Relaxed structures from a DFT study of Fe on Zn's site at the intrinsic stacking fault on (111) in ZnSe (F-43m)

They can include metastable forms and reference structures, such as a clean host or a free molecule. Learned potentials proposed many of the starting structures, and made any amorphous part.

A guest at one site (FeSe96Zn95, charge +1, net moment 5 μB), relaxed in r2SCAN:
192
Lattice="12.0207 -6.9402 0 0 13.8803 0 0 0 26.1967" pbc="T T T"
Zn 10.008 -3.464 0.005
Zn 4.041 -0.019 -0.001
Zn 8.021 -0.002 0.001
Zn 2.004 3.509 -0.001
Zn 6.021 3.476 0.005
Zn 10.012 3.465 0.001
Zn -0.001 6.947 0.001
Zn 4.009 6.947 0.001
Zn 8.007 6.938 0.001
Zn 11.988 6.921 -0.001
Zn 2.004 10.398 0.005
Zn 6.016 10.405 0.001
Se 6.008 -3.47 2.444
Se 10.015 -3.468 2.446
Se 0.007 0.004 2.435
Se 4.001 0.004 2.435
Se 8.013 0.002 2.444
Se 2.004 3.462 2.435
Se 6.014 3.472 2.446
Se 10.02 3.47 2.444
Se -0.001 6.938 2.443
Se 4.009 6.938 2.444
Se 8.016 6.942 2.444
Se 2.004 10.407 2.446
Zn 8.011 -4.626 3.27
Zn 12.016 -4.624 3.267
Zn 6.011 -1.157 3.263
Zn 10.015 -1.155 3.27
Zn 4.013 2.316 3.267
Zn 8.017 2.314 3.27
Zn 2.004 5.783 3.263
Zn 6.013 5.786 3.27
Zn 10.018 5.784 3.263
Zn 0 9.251 3.27
Zn 4.008 9.251 3.27
Zn 2.004 12.718 3.267
Se 8.013 -4.626 5.716
Se 2.004 -1.156 5.711
Se 6.008 -1.155 5.71
Se 10.017 -1.156 5.716
Se 0.001 2.313 5.711
Se 4.007 2.313 5.711
Se 8.015 2.314 5.716
Se 2.004 5.78 5.71
Se 6.012 5.784 5.716
Se 10.021 5.785 5.71
Se 0 9.252 5.716
Se 4.007 9.252 5.716
Zn 10.017 -5.783 6.533
Zn 4.007 -2.314 6.533
Zn 8.012 -2.312 6.533
Zn 2.004 1.157 6.533
Zn 6.011 1.157 6.533
Zn 10.018 1.157 6.537
Zn 0 4.627 6.533
Zn 4.008 4.627 6.533
Zn 8.017 4.628 6.533
Zn 2.004 8.094 6.533
Zn 6.011 8.097 6.537
Zn 0.001 11.566 6.533
Se 10.018 -5.783 8.983
Se 4.007 -2.313 8.983
Se 8.013 -2.313 8.983
Se 2.004 1.157 8.983
Se 6.011 1.157 8.983
Se 10.018 1.157 8.986
Se 0 4.627 8.983
Se 4.007 4.627 8.983
Se 8.015 4.627 8.983
Se 2.004 8.096 8.983
Se 6.011 8.097 8.986
Se 0.001 11.567 8.983
Zn 6.011 -3.47 9.805
Zn 10.017 -3.47 9.803
Zn 0 0 9.804
Zn 4.007 0 9.804
Zn 8.014 0 9.805
Zn 2.004 3.47 9.804
Zn 6.011 3.47 9.803
Zn 10.018 3.471 9.805
Zn 0.001 6.94 9.805
Zn 4.007 6.94 9.805
Zn 8.015 6.94 9.805
Zn 2.004 10.41 9.803
Se 6.011 -3.469 12.266
Se 10.018 -3.47 12.264
Se 0 0 12.265
Se 4.007 0 12.265
Se 8.014 -0.001 12.266
Se 2.004 3.47 12.265
Se 6.01 3.47 12.264
Se 10.017 3.471 12.266
Se 0.001 6.94 12.266
Se 4.006 6.94 12.266
Se 8.015 6.939 12.266
Se 2.004 10.411 12.264
Zn 10.018 -5.783 13.083
Zn 4.007 -2.314 13.083
Zn 8.016 -2.314 13.085
Zn 2.004 1.157 13.081
Zn 6.011 1.157 13.083
Zn 10.018 1.157 13.081
Zn 0 4.627 13.083
Zn 4.008 4.627 13.083
Zn 8.013 4.626 13.085
Zn 2.004 8.099 13.085
Zn 6.011 8.097 13.081
Zn 0.001 11.567 13.083
Se 10.016 -5.784 15.549
Se 4.009 -2.314 15.549
Se 2.004 1.157 15.549
Se 6.012 1.156 15.549
Se 10.018 1.157 15.546
Se 0 4.628 15.549
Se 4.008 4.628 15.549
Se 6.011 8.097 15.546
Se -0.001 11.566 15.549
Se 8.018 -2.316 15.551
Se 8.01 4.624 15.551
Se 2.004 8.101 15.551
Zn -0.001 -0.001 16.349
Zn 4.009 -0.001 16.349
Zn 2.004 3.472 16.349
Zn 6.014 -3.472 16.356
Zn 10.021 -3.472 16.361
Zn 8.017 -0.002 16.356
Zn 6.007 3.468 16.361
Zn 10.015 3.468 16.356
Zn 0 6.943 16.356
Zn 4.007 6.943 16.356
Zn 8.011 6.939 16.356
Zn 2.004 10.415 16.361
Se 6.016 -3.473 18.818
Se 10.022 -3.473 18.83
Se 4.014 -0.004 18.819
Se 8.019 -0.003 18.818
Se 2.004 3.478 18.82
Se 6.006 3.467 18.83
Se 10.013 3.467 18.818
Se 0.001 6.946 18.818
Se 4.007 6.946 18.818
Se 8.009 6.937 18.818
Se 12.014 6.936 18.82
Se 2.004 10.415 18.83
Zn 6.023 -1.164 19.625
Zn 10.024 -1.154 19.631
Zn 2.004 -1.148 19.597
Zn 0.008 2.309 19.597
Zn 4 2.309 19.597
Zn 8.014 2.307 19.631
Zn 12.016 2.317 19.631
Zn 2.004 5.798 19.625
Zn 6.005 5.786 19.631
Zn 10.005 5.776 19.625
Zn 8.015 9.247 19.631
Zn 4.013 9.257 19.631
Se 8.021 -4.628 22.091
Se 6.017 -1.16 22.087
Se 10.023 -1.162 22.091
Se 2.004 -1.123 22.106
Se 0.03 2.296 22.106
Se 3.978 2.297 22.106
Se 8.008 2.312 22.091
Se 2.004 5.79 22.087
Se 6.006 5.778 22.091
Se 10.012 5.78 22.087
Se 0.002 9.26 22.091
Se 4.006 9.26 22.091
Zn 4.042 -2.325 22.931
Zn 8.022 -2.318 22.921
Zn 6.038 1.132 22.931
Fe 2.004 1.156 22.913
Zn 10.018 1.157 22.918
Zn 8.006 4.622 22.921
Zn 11.987 4.616 22.931
Zn 0.008 4.662 22.931
Zn 4 4.662 22.931
Zn 2.004 8.106 22.921
Zn 6.011 8.097 22.918
Zn 9.991 8.072 22.931
Se 2.004 1.157 25.328
Se 10.015 -5.778 25.37
Se 8.011 -2.312 25.367
Se 12.015 -2.314 25.37
Se 6.014 1.162 25.37
Se 10.018 1.157 25.365
Se 4.014 4.626 25.37
Se 8.018 4.629 25.367
Se 2.004 8.093 25.367
Se 6.011 8.097 25.365
Se 0.004 11.561 25.37
Se 4.004 11.561 25.37

A guest at one site (FeSe96Zn95, charge +1, net moment 5 μB), relaxed in r2SCAN:
192
Lattice="12.0207 -6.9402 0 0 13.8803 0 0 0 26.1967" pbc="T T T"
Se 6.011 -3.47 2.441
Se 10.016 -3.47 2.439
Se 0 0 2.44
Se 4.007 0 2.44
Se 8.014 0 2.441
Se 2.004 3.47 2.44
Se 6.011 3.471 2.439
Se 10.017 3.47 2.441
Se 0 6.94 2.441
Se 4.007 6.94 2.441
Se 8.014 6.94 2.441
Se 2.004 10.409 2.439
Zn 2.004 -1.158 3.248
Zn -0.001 2.314 3.248
Zn 4.008 2.314 3.248
Zn 8.014 -4.627 3.252
Zn 6.01 -1.157 3.251
Zn 10.018 -1.157 3.252
Zn 8.013 2.313 3.252
Zn 2.004 5.783 3.251
Zn 6.01 5.783 3.252
Zn 10.018 5.783 3.251
Zn 0 9.254 3.252
Zn 4.007 9.254 3.252
Se 8.015 -4.628 5.713
Se 12.019 -4.626 5.71
Se 6.011 -1.157 5.712
Se 10.019 -1.157 5.713
Se 4.009 2.314 5.71
Se 8.013 2.312 5.713
Se 2.004 5.784 5.712
Se 6.009 5.783 5.713
Se 10.017 5.783 5.712
Se -0.001 9.255 5.713
Se 4.008 9.255 5.713
Se 2.004 12.721 5.71
Zn 4.009 -2.312 6.518
Zn 8.015 -2.314 6.518
Zn 2.004 1.157 6.499
Zn 6.01 1.155 6.518
Zn 10.017 1.157 6.52
Zn 0.002 4.627 6.518
Zn 4.005 4.627 6.518
Zn 8.013 4.626 6.518
Zn 12.019 4.628 6.518
Zn 2.004 8.098 6.517
Zn 6.011 8.097 6.52
Zn 10.018 8.095 6.518
Se 10.016 -5.784 8.987
Se 4.008 -2.314 8.987
Se 8.014 -2.314 8.98
Se 2.004 1.157 8.971
Se 6.011 1.156 8.987
Se 10.017 1.157 8.983
Se 0 4.627 8.987
Se 4.007 4.627 8.987
Se 8.014 4.627 8.98
Se 2.003 8.097 8.98
Se 6.01 8.097 8.983
Se -0.001 11.566 8.987
Zn 6.015 -3.472 9.797
Zn 10.014 -3.468 9.793
Zn 0.001 0 9.764
Zn 4.006 0 9.765
Zn 8.017 -0.003 9.797
Zn 2.003 3.469 9.765
Zn 6.014 3.472 9.792
Zn 10.013 3.468 9.797
Zn 0.001 6.945 9.797
Zn 4.006 6.945 9.797
Zn 8.01 6.937 9.797
Zn 2.004 10.406 9.792
Se 6.007 -3.464 12.263
Se 10.012 -3.467 12.259
Se 0.027 0.015 12.277
Se 3.98 0.016 12.278
Se 8.007 0 12.263
Se 2.003 3.439 12.278
Se 6.016 3.473 12.259
Se 10.021 3.476 12.263
Se 0.003 6.934 12.263
Se 4.004 6.934 12.263
Se 8.021 6.94 12.263
Se 2.003 10.404 12.259
Zn 9.99 -5.759 13.11
Zn 8.007 -2.31 13.102
Zn 11.986 -2.301 13.11
Fe 2.003 1.156 13.086
Zn 6.038 1.181 13.11
Zn 10.017 1.157 13.095
Zn 4.042 4.639 13.11
Zn 8.02 4.631 13.102
Zn 2.003 8.089 13.102
Zn 6.01 8.097 13.095
Zn 0.007 11.531 13.11
Zn 4 11.531 13.11
Se 2.004 1.157 15.503
Se 10.017 1.157 15.548
Se 6.01 8.097 15.548
Se 10.013 -5.78 15.554
Se 8.014 -2.313 15.552
Se 12.016 -2.312 15.553
Se 6.014 1.16 15.553
Se 4.012 4.628 15.553
Se 8.014 4.627 15.552
Se 2.004 8.096 15.552
Se 0.001 11.562 15.553
Se 4.006 11.562 15.553
Zn 6.017 -3.475 16.383
Zn 10.011 -3.467 16.389
Zn 4.04 -0.019 16.381
Zn 8.022 -0.003 16.383
Zn 2.003 3.508 16.381
Zn 6.016 3.474 16.389
Zn 10.01 3.465 16.383
Zn -0.001 6.949 16.383
Zn 4.008 6.949 16.383
Zn 8.006 6.937 16.383
Zn 11.988 6.922 16.381
Zn 2.003 10.403 16.389
Se 10.014 -3.468 18.829
Se 0.007 0.004 18.816
Se 4 0.004 18.816
Se 8.013 0.002 18.825
Se 12.019 -0.002 18.825
Se 2.003 3.462 18.816
Se 6.013 3.472 18.829
Se 10.02 3.47 18.825
Se 4.008 6.938 18.825
Se 8.015 6.942 18.825
Se 2.003 10.407 18.829
Se 6.008 10.41 18.825
Zn 12.015 -4.624 19.649
Zn 6.01 -1.157 19.644
Zn 4.012 2.316 19.649
Zn 2.004 5.783 19.644
Zn 10.017 5.784 19.644
Zn 2.004 12.717 19.649
Zn 8.011 -4.626 19.652
Zn 10.015 -1.154 19.652
Zn 8.017 2.314 19.652
Zn 6.013 5.786 19.652
Zn -0.001 9.25 19.652
Zn 4.008 9.25 19.652
Se 8.013 -4.626 22.097
Se 2.004 -1.156 22.093
Se 6.007 -1.155 22.091
Se 10.016 -1.156 22.097
Se 0.001 2.313 22.093
Se 4.007 2.313 22.093
Se 8.015 2.314 22.097
Se 2.004 5.78 22.091
Se 6.012 5.784 22.097
Se 10.021 5.785 22.091
Se 0 9.252 22.097
Se 4.007 9.252 22.097
Zn 10.017 -5.783 22.915
Zn 4.007 -2.314 22.915
Zn 8.011 -2.312 22.915
Zn 2.004 1.157 22.915
Zn 6.011 1.157 22.915
Zn 10.017 1.157 22.919
Zn -0.001 4.627 22.915
Zn 4.008 4.627 22.915
Zn 8.017 4.628 22.915
Zn 2.004 8.094 22.915
Zn 6.01 8.097 22.919
Zn 0 11.566 22.915
Se 10.017 -5.783 25.365
Se 4.007 -2.313 25.365
Se 8.012 -2.312 25.365
Se 2.004 1.157 25.365
Se 6.01 1.157 25.365
Se 10.017 1.157 25.368
Se 0 4.627 25.365
Se 4.007 4.627 25.365
Se 8.016 4.628 25.365
Se 2.004 8.095 25.365
Se 6.01 8.097 25.368
Se 0 11.567 25.365
Zn 6.01 -3.47 26.182
Zn 10.016 -3.469 26.18
Zn 0 0 26.181
Zn 4.007 0 26.181
Zn 8.014 0 26.183
Zn 2.004 3.47 26.181
Zn 6.012 3.471 26.18
Zn 10.018 3.47 26.183
Zn 0 6.94 26.182
Zn 4.007 6.94 26.183
Zn 8.014 6.94 26.183
Zn 2.004 10.409 26.18

A guest at one site (FeSe96Zn95, charge +1, net moment 5 μB), relaxed in r2SCAN:
192
Lattice="12.0207 -6.9402 0 0 13.8803 0 0 0 26.1967" pbc="T T T"
Se 6.014 -3.473 2.442
Se 10.017 -3.469 2.44
Se 0 0 2.44
Se 4.009 -0.001 2.44
Se 8.014 0 2.437
Se 2.004 3.472 2.44
Se 6.007 3.468 2.442
Se 10.016 3.469 2.441
Se 0 6.944 2.442
Se 4.007 6.94 2.437
Se 8.012 6.94 2.44
Se 2.005 10.409 2.441
Zn 2.005 -1.158 3.239
Zn 6.013 -1.158 3.246
Zn 10.017 -1.154 3.246
Zn 0 2.315 3.239
Zn 8.011 2.312 3.246
Zn 2.004 5.787 3.246
Zn 6.008 5.782 3.246
Zn 10.016 5.783 3.239
Zn 4.01 9.252 3.246
Zn 8.018 -4.629 3.25
Zn 4.004 2.311 3.25
Zn 0 9.257 3.25
Se 8.019 -4.629 5.72
Se 2.011 -1.161 5.71
Se 6.016 -1.16 5.708
Se 10.018 -1.151 5.709
Se 0 2.321 5.71
Se 4.003 2.311 5.72
Se 8.009 2.31 5.708
Se 2.004 5.789 5.708
Se 6.006 5.78 5.709
Se 10.011 5.779 5.71
Se 0 9.258 5.72
Se 4.012 9.251 5.709
Zn 10.025 -5.788 6.488
Zn 4.02 -2.321 6.515
Zn 8.02 -2.31 6.521
Zn 6.01 1.15 6.521
Zn 1.996 1.152 6.488
Zn 10.012 1.16 6.521
Zn 0.001 4.641 6.515
Zn 4.001 4.63 6.521
Zn 8.002 4.619 6.515
Zn 2.009 8.1 6.521
Zn 6.011 8.09 6.521
Zn 0.001 11.576 6.487
Se 10.048 -5.801 8.996
Se 4.014 -2.317 8.976
Se 8.019 -2.318 8.981
Se 1.974 1.139 8.996
Se 6.004 1.155 8.981
Se 10.02 1.164 8.981
Se 0.001 4.634 8.976
Se 4.002 4.622 8.981
Se 8.008 4.623 8.976
Se 2.002 8.104 8.981
Se 6.018 8.095 8.981
Se 0 11.602 8.996
Zn 6.019 -3.474 9.816
Zn 10.026 -3.435 9.825
Fe 0.001 0 9.813
Zn 4.034 -0.024 9.825
Zn 8.014 0 9.813
Zn 1.996 3.505 9.825
Zn 6.003 3.466 9.816
Zn 9.984 3.46 9.826
Zn 0.001 6.949 9.816
Zn 4.008 6.94 9.813
Zn 7.988 6.916 9.826
Zn 2.038 10.4 9.825
Se 0.001 0 12.228
Se 6.011 -3.47 12.268
Se 10.019 -3.465 12.27
Se 4.011 -0.003 12.27
Se 8.014 0 12.266
Se 2.003 3.475 12.27
Se 6.011 3.47 12.267
Se 10.013 3.469 12.27
Se 0.001 6.94 12.267
Se 4.008 6.94 12.266
Se 8.011 6.937 12.27
Se 2.009 10.408 12.27
Zn 9.984 -5.764 13.105
Zn 4.013 -2.317 13.11
Zn 8.007 -2.309 13.105
Zn 10.018 1.148 13.105
Zn 2.038 1.176 13.106
Zn 6.019 1.161 13.105
Zn 0 4.634 13.11
Zn 4.015 4.631 13.105
Zn 8.008 4.623 13.11
Zn 2.004 8.088 13.105
Zn 6.003 8.101 13.105
Zn 0.001 11.527 13.106
Se 10.021 -5.786 15.545
Se 2 1.154 15.545
Se 0 11.571 15.545
Se 4.008 -2.314 15.555
Se 8.014 -2.314 15.553
Se 6.01 1.156 15.553
Se 10.018 1.157 15.553
Se 0 4.628 15.555
Se 4.007 4.627 15.552
Se 8.013 4.626 15.555
Se 2.004 8.097 15.552
Se 6.011 8.097 15.553
Zn 6.013 -3.471 16.381
Zn 10.018 -3.468 16.377
Zn 0 0 16.383
Zn 4.01 -0.002 16.377
Zn 8.014 0 16.38
Zn 2.004 3.473 16.377
Zn 6.008 3.469 16.381
Zn 10.015 3.469 16.377
Zn 0 6.943 16.381
Zn 4.007 6.94 16.38
Zn 8.012 6.938 16.377
Zn 2.006 10.409 16.378
Se 6.01 -3.47 18.826
Se 10.017 -3.472 18.822
Se 0 0 18.824
Se 4.006 0.001 18.822
Se 8.014 0 18.825
Se 2.004 3.468 18.822
Se 6.011 3.47 18.826
Se 10.019 3.471 18.822
Se 0 6.939 18.825
Se 4.007 6.94 18.825
Se 8.016 6.941 18.822
Se 2.002 10.411 18.822
Zn 8.013 -4.627 19.644
Zn 2.005 -1.157 19.644
Zn 6.01 -1.156 19.644
Zn 10.017 -1.158 19.644
Zn 0 2.314 19.644
Zn 4.008 2.314 19.645
Zn 8.015 2.314 19.644
Zn 2.004 5.782 19.644
Zn 6.012 5.784 19.644
Zn 10.016 5.783 19.644
Zn 0 9.252 19.645
Zn 4.006 9.254 19.644
Se 8.014 -4.627 22.094
Se 2.004 -1.157 22.095
Se 6.01 -1.157 22.094
Se 10.017 -1.158 22.094
Se 0 2.313 22.095
Se 4.007 2.313 22.094
Se 8.015 2.314 22.094
Se 2.004 5.782 22.094
Se 6.011 5.784 22.094
Se 10.017 5.783 22.095
Se 0 9.253 22.094
Se 4.006 9.254 22.094
Zn 10.017 -5.784 22.91
Zn 4.007 -2.314 22.911
Zn 8.014 -2.314 22.909
Zn 2.004 1.157 22.91
Zn 6.011 1.157 22.909
Zn 10.018 1.156 22.909
Zn 0 4.627 22.911
Zn 4.008 4.627 22.909
Zn 8.014 4.627 22.911
Zn 2.003 8.096 22.909
Zn 6.01 8.097 22.909
Zn 0 11.567 22.91
Se 10.017 -5.784 25.366
Se 4.008 -2.314 25.367
Se 8.014 -2.314 25.365
Se 2.004 1.157 25.366
Se 6.01 1.157 25.365
Se 10.018 1.157 25.365
Se 0 4.628 25.367
Se 4.007 4.626 25.365
Se 8.013 4.626 25.367
Se 2.003 8.097 25.365
Se 6.011 8.097 25.365
Se 0 11.566 25.366
Zn 6.012 -3.471 26.177
Zn 10.017 -3.47 26.176
Zn 0 0 26.174
Zn 4.008 0 26.176
Zn 8.014 0 26.174
Zn 2.004 3.47 26.176
Zn 6.009 3.469 26.177
Zn 10.017 3.469 26.176
Zn 0 6.942 26.177
Zn 4.007 6.94 26.174
Zn 8.014 6.94 26.176
Zn 2.004 10.41 26.176

A guest at one site (FeSe96Zn95, charge +1, net moment 5 μB), relaxed in r2SCAN:
192
Lattice="12.0207 -6.9402 0 0 13.8803 0 0 0 26.1967" pbc="T T T"
Se 6.009 -3.469 2.44
Se 10.018 -3.471 2.44
Se 0 0 2.44
Se 4.007 0 2.44
Se 8.014 0 2.444
Se 2.004 3.47 2.44
Se 6.012 3.471 2.441
Se 10.018 3.47 2.44
Se 0 6.938 2.441
Se 4.007 6.94 2.444
Se 8.014 6.94 2.44
Se 2.004 10.41 2.441
Zn 8.013 -4.626 3.255
Zn 2.004 -1.157 3.256
Zn 6.01 -1.157 3.258
Zn 10.018 -1.158 3.258
Zn 0 2.313 3.256
Zn 4.009 2.314 3.255
Zn 8.015 2.314 3.258
Zn 2.004 5.783 3.258
Zn 6.012 5.783 3.258
Zn 10.018 5.783 3.256
Zn 0 9.252 3.255
Zn 4.007 9.254 3.258
Se 8.013 -4.626 5.711
Se 2.004 -1.157 5.712
Se 6.011 -1.157 5.714
Se 10.018 -1.157 5.714
Se 0 2.313 5.712
Se 4.008 2.314 5.711
Se 8.014 2.314 5.714
Se 2.003 5.783 5.714
Se 6.011 5.783 5.714
Se 10.018 5.783 5.712
Se 0 9.252 5.711
Se 4.008 9.254 5.714
Zn 10.017 -5.783 6.519
Zn 4.007 -2.313 6.524
Zn 8.015 -2.314 6.523
Zn 2.005 1.157 6.519
Zn 6.011 1.156 6.523
Zn 10.017 1.157 6.523
Zn 0.001 4.626 6.524
Zn 4.007 4.627 6.523
Zn 8.015 4.627 6.524
Zn 2.004 8.097 6.523
Zn 6.011 8.096 6.523
Zn 0 11.565 6.519
Se 10.016 -5.783 8.98
Se 4.007 -2.313 8.985
Se 8.015 -2.314 8.984
Se 2.006 1.157 8.981
Se 6.01 1.156 8.984
Se 10.017 1.157 8.984
Se 0 4.626 8.985
Se 4.006 4.627 8.984
Se 8.015 4.627 8.985
Se 2.004 8.097 8.984
Se 6.011 8.096 8.984
Se 0 11.565 8.981
Zn 6.012 -3.471 9.794
Zn 10.018 -3.471 9.795
Zn 0 0 9.776
Zn 4.007 0 9.795
Zn 8.014 0 9.797
Zn 2.004 3.47 9.795
Zn 6.01 3.469 9.794
Zn 10.018 3.47 9.795
Zn 0 6.941 9.794
Zn 4.007 6.94 9.796
Zn 8.015 6.94 9.795
Zn 2.004 10.41 9.795
Se 6.011 -3.47 12.262
Se 10.017 -3.47 12.269
Se 0.001 0 12.254
Se 4.008 0 12.27
Se 8.014 0 12.265
Se 2.005 3.47 12.27
Se 6.011 3.47 12.262
Se 10.018 3.469 12.27
Se 0 6.94 12.262
Se 4.007 6.94 12.265
Se 8.014 6.94 12.27
Se 2.004 10.409 12.27
Zn 10.019 -5.784 13.049
Zn 2.003 1.156 13.049
Zn 0.001 11.568 13.048
Zn 4.011 -2.316 13.078
Zn 8.01 -2.312 13.081
Zn 6.014 1.16 13.081
Zn 10.018 1.152 13.081
Zn 0 4.63 13.077
Zn 4.012 4.628 13.081
Zn 8.011 4.625 13.077
Zn 2.003 8.092 13.081
Zn 6.007 8.1 13.081
Se 4.012 -2.317 15.544
Se 8.017 -2.319 15.546
Se 6.004 1.156 15.546
Se 10.021 1.162 15.546
Se 0 4.632 15.543
Se 4.004 4.621 15.546
Se 8.009 4.623 15.543
Se 2.001 8.102 15.546
Se 6.017 8.097 15.546
Se 10.043 -5.799 15.561
Se 1.978 1.142 15.561
Se 0 11.597 15.561
Zn 6.017 -3.474 16.38
Zn 10.024 -3.434 16.388
Fe 0 0 16.36
Zn 4.036 -0.024 16.389
Zn 8.014 0 16.374
Zn 1.997 3.506 16.388
Zn 6.004 3.466 16.38
Zn 9.983 3.457 16.388
Zn 0.001 6.947 16.38
Zn 4.007 6.94 16.374
Zn 7.986 6.916 16.388
Zn 2.039 10.397 16.388
Se 6.007 -3.468 18.825
Se 10.011 -3.471 18.827
Se 0 0 18.777
Se 4.011 0.006 18.827
Se 8.014 0 18.821
Se 2.011 3.47 18.827
Se 6.014 3.472 18.825
Se 10.021 3.464 18.827
Se 0 6.936 18.825
Se 4.007 6.94 18.821
Se 8.011 6.946 18.827
Se 2 10.404 18.827
Zn 2.036 -1.175 19.65
Zn 8.004 -4.621 19.659
Zn 6.018 -1.159 19.655
Zn 10.016 -1.15 19.655
Zn 4.018 2.319 19.659
Zn 8.009 2.308 19.655
Zn 0.001 2.351 19.65
Zn 2.006 5.79 19.655
Zn 6.004 5.782 19.655
Zn 9.985 5.764 19.65
Zn 0.001 9.241 19.659
Zn 4.012 9.248 19.655
Se 8.011 -4.625 22.1
Se 1.997 -1.153 22.086
Se 6.009 -1.154 22.097
Se 10.016 -1.159 22.097
Se 0 2.305 22.086
Se 4.011 2.315 22.1
Se 8.017 2.313 22.097
Se 2.005 5.781 22.097
Se 6.012 5.786 22.097
Se 10.025 5.787 22.087
Se 0 9.25 22.1
Se 4.004 9.253 22.097
Zn 10.012 -5.781 22.92
Zn 4.006 -2.313 22.916
Zn 8.012 -2.311 22.924
Zn 2.009 1.159 22.92
Zn 6.014 1.158 22.924
Zn 10.017 1.153 22.924
Zn 0 4.626 22.916
Zn 4.01 4.629 22.924
Zn 8.015 4.627 22.916
Zn 2.004 8.093 22.924
Zn 6.008 8.098 22.924
Zn 0.001 11.561 22.92
Se 10.018 -5.784 25.364
Se 4.004 -2.312 25.362
Se 8.013 -2.313 25.37
Se 2.003 1.156 25.364
Se 6.012 1.157 25.37
Se 10.018 1.155 25.369
Se 0 4.623 25.363
Se 4.009 4.627 25.37
Se 8.018 4.629 25.363
Se 2.004 8.095 25.37
Se 6.009 8.098 25.37
Se 0 11.567 25.364
Zn 6.008 -3.468 26.186
Zn 10.017 -3.47 26.187
Zn 0.001 0 26.187
Zn 4.008 0.001 26.187
Zn 8.014 0 26.191
Zn 2.005 3.47 26.187
Zn 6.014 3.472 26.187
Zn 10.018 3.469 26.187
Zn 0 6.936 26.186
Zn 4.007 6.94 26.191
Zn 8.014 6.941 26.187
Zn 2.003 10.409 26.187
